Relaxed point defects in Mo5Al13 (C2/m)

Each is one defect in a periodic cell, named by the atoms that it adds and removes. Nearby atoms may have rearranged, and its site needn't be the most stable one. Unless it was free, the lattice is the bulk crystal's, which may come from another functional.

One interstitial H atom (Al39HMo15, net moment 1.4 μB), relaxed in r2SCAN with the lattice free:
55
Lattice="9.1765 0 -0.0249 13.7648 5.4367 -0.0374 -2.2832 0 16.1964" pbc="T T T"
Al 15.68 3.623 0.847
Al 6.5 0 0.866
Al 11.092 1.813 0.86
Al 8.478 1.814 1.744
Al 13.066 3.623 1.731
Al 3.889 0 1.756
Al 1.195 0 2.74
Al 5.778 1.811 2.731
Al 10.366 3.625 2.718
Mo 7.665 0 3.327
Mo 12.253 1.813 3.312
Mo 16.841 3.623 3.299
Al 4.914 0 4.51
Al 9.522 1.814 4.498
Al 14.111 3.622 4.485
H 7.377 0 5.221
Al 11.503 3.514 5.35
Al 2.352 0 5.362
Al 6.915 1.922 5.362
Mo 8.816 3.621 6.438
Mo -0.385 0 6.46
Mo 4.228 1.815 6.451
Al 6.104 0 7.187
Al 10.697 1.791 7.183
Al 15.286 3.645 7.17
Al 3.466 0 8.109
Al 8.045 1.814 8.095
Al 12.634 3.622 8.083
Al 5.412 1.816 9.024
Al 10.001 3.62 9.012
Al 0.82 0 9.061
Mo 16.478 3.626 9.738
Mo 7.301 0 9.761
Mo 11.889 1.81 9.751
Al 4.554 0 10.83
Al 9.138 1.814 10.821
Al 13.727 3.622 10.809
Al 11.147 3.625 11.644
Al 1.972 0 11.673
Al 6.559 1.811 11.656
Mo -0.781 0 12.831
Mo 3.808 1.812 12.816
Mo 8.397 3.624 12.804
Al 5.69 0 13.444
Al 10.277 1.812 13.432
Al 14.865 3.624 13.419
Al 3.005 0 14.41
Al 7.594 1.812 14.399
Al 12.182 3.624 14.387
Al 0.378 0 15.301
Al 4.967 1.813 15.287
Al 9.555 3.624 15.275
Mo 16.063 3.624 16.138
Mo 6.885 0 16.164
Mo 11.474 1.812 16.15
